Relaxed structures from a DFT study of N on O's site next to a vacancy of O in Al2O3 (R-3c)

They can include metastable forms, forms that only their symmetry keeps from distorting, and reference structures, such as a clean host or a free molecule. Many lattices were held, and may come from another functional. Learned potentials proposed many of the starting structures, and made any amorphous part.

A supercell with the defect (76 Al, 1 N and 112 O atoms, charge +3), relaxed in r2SCAN:
189
Lattice="4.7596 10.9917 -4.3321 7.1393 -9.6178 -4.3321 -11.8989 -1.374 -4.3321" pbc="T T T"
Al 0.007 -0.015 -11.091
Al 0.017 -2.766 -10.604
Al -2.375 1.375 -10.614
Al 2.374 1.375 -10.586
O -0.911 -4.134 -9.757
O 1.67 -2.888 -9.752
O -0.707 -1.271 -9.774
O 1.465 -0.01 -9.751
O 1.649 2.866 -9.751
O -0.927 4.135 -9.76
O -3.106 -5.379 -9.745
O -3.108 -2.856 -9.746
O 4.035 -1.275 -9.745
O -3.297 0.012 -9.731
O 6.214 -0.003 -9.746
O -0.741 1.26 -9.738
O 4.019 1.256 -9.738
O -3.111 2.848 -9.74
O -3.117 5.383 -9.737
Al -2.353 -1.387 -8.988
Al -4.787 2.74 -8.995
Al -4.755 -5.48 -8.894
Al 0.001 -5.495 -8.901
Al 2.394 -1.392 -8.908
Al 7.133 -1.37 -8.898
Al 4.737 2.748 -8.897
Al 0.012 2.764 -8.943
Al -2.376 6.885 -8.908
Al -4.804 -0.035 -8.453
Al 0.057 -0.015 -8.457
Al -2.383 4.164 -8.453
Al -4.753 -8.231 -8.403
Al -2.376 -4.146 -8.439
Al 2.393 -4.132 -8.435
Al 4.748 0.001 -8.41
Al 9.526 -0.009 -8.411
Al 2.376 4.129 -8.42
Al -4.756 8.237 -8.423
O -3.848 -9.62 -7.58
O -6.413 -8.353 -7.581
O -1.678 -8.351 -7.578
O 0.719 -6.762 -7.581
O -4.031 -6.743 -7.573
O -6.217 -5.48 -7.576
O -1.453 -5.501 -7.584
O 3.337 -5.547 -7.644
O 0.754 -4.258 -7.592
O -4.02 -4.212 -7.578
O -1.604 -2.673 -7.623
O 3.121 -2.656 -7.584
O -6.406 -2.622 -7.573
O 7.882 -2.617 -7.578
O 0.932 -1.391 -7.592
O 5.685 -1.365 -7.575
O 10.448 -1.381 -7.583
O -1.622 -0.169 -7.627
O -6.426 -0.113 -7.584
O 3.1 -0.121 -7.576
O 7.872 -0.1 -7.579
O -4.102 1.482 -7.616
O 0.715 1.49 -7.592
O 5.477 1.483 -7.583
O 10.246 1.485 -7.582
O -6.279 2.721 -7.624
O 3.287 2.748 -7.581
O 8.061 2.749 -7.582
O -1.454 2.785 -7.624
O 0.718 4.023 -7.583
O 5.478 4.013 -7.578
O -6.398 5.587 -7.587
O -1.647 5.618 -7.586
O 3.101 5.613 -7.583
O -3.828 6.86 -7.578
O 0.922 6.888 -7.583
O -6.401 8.118 -7.587
O -1.645 8.148 -7.58
O -4.04 9.728 -7.58
O 5.531 -4.199 -7.54
O -3.805 -1.325 -7.519
O -4.015 3.955 -7.53
Al -2.394 1.359 -7.22
Al -7.133 -6.858 -6.752
Al 0.058 -2.782 -6.755
Al -7.206 1.337 -6.762
Al 7.125 1.377 -6.757
Al -2.391 -6.861 -6.731
Al 2.338 -6.836 -6.709
Al -4.763 -2.74 -6.736
Al 4.761 -2.722 -6.72
Al 9.53 -2.747 -6.744
Al 2.368 1.372 -6.745
Al -4.75 5.495 -6.745
Al 0 5.516 -6.746
Al 4.75 5.495 -6.75
Al -2.412 9.605 -6.719
Al -2.286 -1.529 -6.383
Al -4.95 2.75 -6.395
Al -4.757 -5.481 -6.257
Al -0.019 -5.5 -6.25
Al -7.152 -1.381 -6.265
Al 2.38 -1.368 -6.258
Al 7.139 -1.375 -6.256
Al 4.734 2.745 -6.265
Al -9.519 2.762 -6.257
Al 0.011 2.783 -6.294
Al -2.37 6.871 -6.264
Al 2.38 6.863 -6.255
Al 7.135 6.876 -6.262
Al 2.351 -9.608 -6.171
Al 4.782 -5.479 -6.176
O 4.028 -9.715 -5.426
O 1.636 -8.117 -5.392
O 6.399 -8.131 -5.425
O -0.93 -6.867 -5.412
O 3.841 -6.88 -5.432
O -3.112 -5.595 -5.412
O 1.654 -5.598 -5.426
O 6.426 -5.602 -5.387
O -5.479 -3.984 -5.415
O -0.728 -4 -5.425
O 4.024 -4.01 -5.414
O -8.058 -2.745 -5.412
O -3.282 -2.713 -5.42
O 1.451 -2.743 -5.42
O 6.217 -2.737 -5.404
O -10.243 -1.488 -5.411
O -0.757 -1.465 -5.421
O 4.024 -1.485 -5.411
O -5.481 -1.448 -5.408
O -7.856 0.119 -5.409
O 1.627 0.11 -5.417
O 6.412 0.107 -5.403
O -10.433 1.377 -5.41
O -5.611 1.372 -5.417
N -2.437 1.38 -5.417
O -0.882 1.375 -5.418
O 3.819 1.372 -5.417
O -7.852 2.626 -5.423
O 1.627 2.631 -5.42
O 6.395 2.622 -5.439
O -5.472 4.193 -5.426
O -0.757 4.214 -5.413
O 4.015 4.234 -5.424
O -3.275 5.46 -5.413
O 1.447 5.492 -5.416
O 6.214 5.499 -5.419
O -0.728 6.752 -5.408
O 4.027 6.759 -5.418
O 1.639 8.362 -5.425
O 6.412 8.355 -5.419
O 3.832 9.612 -5.402
Al -2.377 -4.122 -4.567
Al 2.377 -4.114 -4.568
Al -9.527 -0.009 -4.566
Al 4.737 0 -4.578
Al 2.373 4.11 -4.579
Al 4.766 8.24 -4.577
Al 4.763 -8.243 -4.55
Al 0.007 -0.035 -4.54
Al -4.953 -0.006 -4.439
Al -2.282 4.27 -4.449
Al 2.365 -6.868 -4.073
Al -0.003 -2.763 -4.085
Al -4.758 -2.746 -4.092
Al 4.762 -2.737 -4.079
Al -7.205 1.406 -4.071
Al 2.358 1.363 -4.099
Al 0.051 5.528 -4.078
Al 4.728 5.506 -4.113
Al -2.397 1.388 -3.613
O 0.922 -4.127 -3.254
O -1.653 -2.86 -3.25
O -4.019 -1.206 -3.305
O 3.076 2.85 -3.255
O 3.1 5.38 -3.251
O 3.111 -5.388 -3.25
O 3.108 -2.86 -3.249
O 0.719 -1.272 -3.247
O -6.28 0.024 -3.208
O -1.456 -0.036 -3.211
O 3.291 -0.001 -3.249
O -4.104 1.265 -3.217
O 0.711 1.254 -3.242
O -1.623 2.915 -3.205
O 0.921 4.13 -3.245
Al -2.386 -1.411 -2.381
Al 2.378 -1.38 -2.408
Al 0.052 2.758 -2.374
Al 0.015 -0.015 -1.889
